Relaxed crystal structures

RbMnCl3 (Pm-3m), relaxed in r2SCAN+U:
{"group": "Pm-3m", "cell": {"a": 5.071}, "sites": [["Rb", "1a", 0, 0, 0], ["Mn", "1b", 0.5, 0.5, 0.5], ["Cl", "3c", 0, 0.5, 0.5]]}

MnCl3 (Fddd), relaxed in r2SCAN+U:
{"group": "Fddd", "origin": 2, "cell": {"a": 6.999, "b": 10.998, "c": 20.345}, "sites": [["Mn", "16g", 0.125, 0.125, 0.7104], ["Cl", "16e", 0.8494, 0.125, 0.125], ["Cl", "32h", 0.6372, 0.3663, 0.036]]}

Rb2MnCl6 (Fm-3m), relaxed in r2SCAN+U:
{"group": "Fm-3m", "cell": {"a": 9.921}, "sites": [["Rb", "8c", 0.25, 0.25, 0.25], ["Mn", "4a", 0, 0, 0], ["Cl", "24e", 0.2315, 0, 0]]}

Rb2MnVCl6 (Fm-3m), relaxed in r2SCAN+U:
{"group": "Fm-3m", "cell": {"a": 10.07}, "sites": [["Rb", "8c", 0.25, 0.25, 0.25], ["Mn", "4a", 0, 0, 0], ["V", "4b", 0.5, 0.5, 0.5], ["Cl", "24e", 0.2511, 0, 0]]}

CuMn2Cl6 (C2/m), relaxed in r2SCAN+U:
{"group": "C2/m", "cell": {"a": 6.474, "b": 10.415, "c": 5.673, "beta": 94.1}, "sites": [["Cu", "2a", 0, 0, 0], ["Mn", "4h", 0, 0.3338, 0.5], ["Cl", "4i", 0.6487, 0, 0.2556], ["Cl", "8j", 0.1512, 0.1635, 0.2445]]}

NiMn2Cl6 (C2/m), relaxed in r2SCAN+U:
{"group": "C2/m", "cell": {"a": 18.346, "b": 3.664, "c": 5.82, "beta": 90.93}, "sites": [["Ni", "2a", 0, 0, 0], ["Mn", "4i", 0.3401, 0, 0.4932], ["Cl", "4i", 0.4471, 0, 0.2145], ["Cl", "4i", 0.1052, 0, 0.2632], ["Cl", "4i", 0.7779, 0, 0.2655]]}

NiMn2Cl6 (P2/m), relaxed in r2SCAN+U:
{"group": "P2/m", "cell": {"a": 18.654, "b": 3.651, "c": 5.9, "beta": 90.42}, "sites": [["Ni", "1a", 0, 0, 0], ["Ni", "1h", 0.5, 0.5, 0.5], ["Mn", "2n", 0.1577, 0.5, 0.4999], ["Mn", "2m", 0.333, 0, 0.4931], ["Cl", "2m", 0.1037, 0, 0.2603], ["Cl", "2n", 0.0519, 0.5, 0.7856], ["Cl", "2m", 0.2178, 0, 0.7298], ["Cl", "2n", 0.2737, 0.5, 0.2607], ["Cl", "2n", 0.3926, 0.5, 0.7276], ["Cl", "2m", 0.4489, 0, 0.2728]]}

Mn5Cl12 (P-1), relaxed in r2SCAN+U:
{"group": "P-1", "cell": {"a": 7.045, "b": 6.849, "c": 11.026, "alpha": 121.3, "beta": 59.65, "gamma": 107.27}, "sites": [["Mn", "2i", 0.0042, -0.0049, 0.3194], ["Mn", "2i", 0.4987, 0.5023, 0.1735], ["Mn", "1h", 0.5, 0.5, 0.5], ["Cl", "2i", 0.6791, 0.2685, 0.5219], ["Cl", "2i", 0.3286, 0.7166, 0.1333], ["Cl", "2i", 0.6601, 0.2994, 0.222], ["Cl", "2i", 0.1653, 0.217, 0.5161], ["Cl", "2i", 0.1905, 0.2265, 0.1812], ["Cl", "2i", 0.815, 0.7681, 0.154]]}
